Relaxed structures: R-3m Ca2PI(0001) on R-3m Bi2Te2Se(0001)

2 cells of Ca2PI(0001) on 2 of Bi2Te2Se(0001), with [11-20] along [1-210]; the film is strained by +0.4% and +0.4% in the plane and −0.3% along its normal. The learned potential PET-MAD placed the film on the substrate, for up to three pairs of terminations. DFT then relaxed up to 6 Å on each side of the interface, with the rest of the substrate held and the rest of the film rigid, and the same atoms of each slab alone.

The interface (12 Bi, 12 Ca, 6 I, 6 P, 6 Se and 12 Te atoms), relaxed in r2SCAN+rVV10:
54
Lattice="4.3063 0 0 0 7.4588 0 0 0 67.2" pbc="T T F"
Te 0.008 0.005 7.277
Te 2.162 3.734 7.277
Bi 2.159 1.248 9.032
Bi 0.006 4.977 9.032
Se 0.005 2.49 10.883
Se 2.158 6.219 10.883
Bi 0 0 12.72
Bi 2.153 3.729 12.72
Te 2.153 1.243 14.479
Te 0 4.973 14.479
Te 0 2.486 17.583
Te 2.153 6.216 17.583
Bi 0 0 19.342
Bi 2.153 3.729 19.342
Se 2.153 1.243 21.188
Se 0 4.973 21.188
Bi 0 2.486 23.035
Bi 2.153 6.216 23.035
Te 0 0 24.794
Te 2.153 3.729 24.794
Te 2.153 1.243 27.898
Te 0 4.973 27.898
Bi 0 2.486 29.657
Bi 2.153 6.216 29.657
Se 4.304 0.006 31.491
Se 2.151 3.729 31.501
Bi 2.149 1.253 33.339
Bi 4.302 4.974 33.336
Te 4.303 2.502 35.071
Te 2.15 6.207 35.098
I 2.167 1.447 38.24
Ca 0.017 2.689 40.256
Ca 2.171 6.67 40.416
P 2.17 4.081 41.619
P 0.018 0.335 41.834
Ca 0.018 5.269 43.087
Ca 2.171 1.633 43.154
I 0.018 2.834 45.391
I 2.171 6.564 45.391
Ca 0.018 0.348 47.666
Ca 2.171 4.077 47.666
P 2.171 1.591 49.069
P 0.018 5.321 49.069
Ca 0.018 2.834 50.471
Ca 2.171 6.564 50.471
I 0.018 0.348 52.747
I 2.171 4.077 52.747
Ca 2.173 1.53 54.977
Ca 0.019 5.38 55.058
P 0.019 2.835 56.29
P 2.171 6.554 56.529
Ca 2.173 3.947 57.729
Ca 0.019 0.503 57.909
I 2.168 1.723 59.949

The strained slab of R-3m Ca2PI(0001) alone (12 Ca, 6 I and 6 P atoms), relaxed in r2SCAN+rVV10:
24
Lattice="4.3063 0 0 0 7.4588 0 0 0 35.84" pbc="T T F"
I 2.173 1.451 7.035
Ca 0.021 2.688 9.085
Ca 2.174 6.702 9.27
P 2.174 4.094 10.457
P 0.021 0.353 10.692
Ca 0.021 5.276 11.929
Ca 2.174 1.655 12.005
I 0.021 2.843 14.242
I 2.174 6.572 14.242
Ca 0.021 0.356 16.517
Ca 2.174 4.086 16.517
P 2.174 1.599 17.92
P 0.021 5.329 17.92
Ca 0.021 2.843 19.322
Ca 2.174 6.572 19.322
I 0.021 0.356 21.598
I 2.174 4.086 21.598
Ca 2.175 1.538 23.828
Ca 0.021 5.388 23.909
P 0.022 2.844 25.141
P 2.174 6.562 25.38
Ca 2.176 3.955 26.58
Ca 0.021 0.511 26.76
I 2.17 1.731 28.799
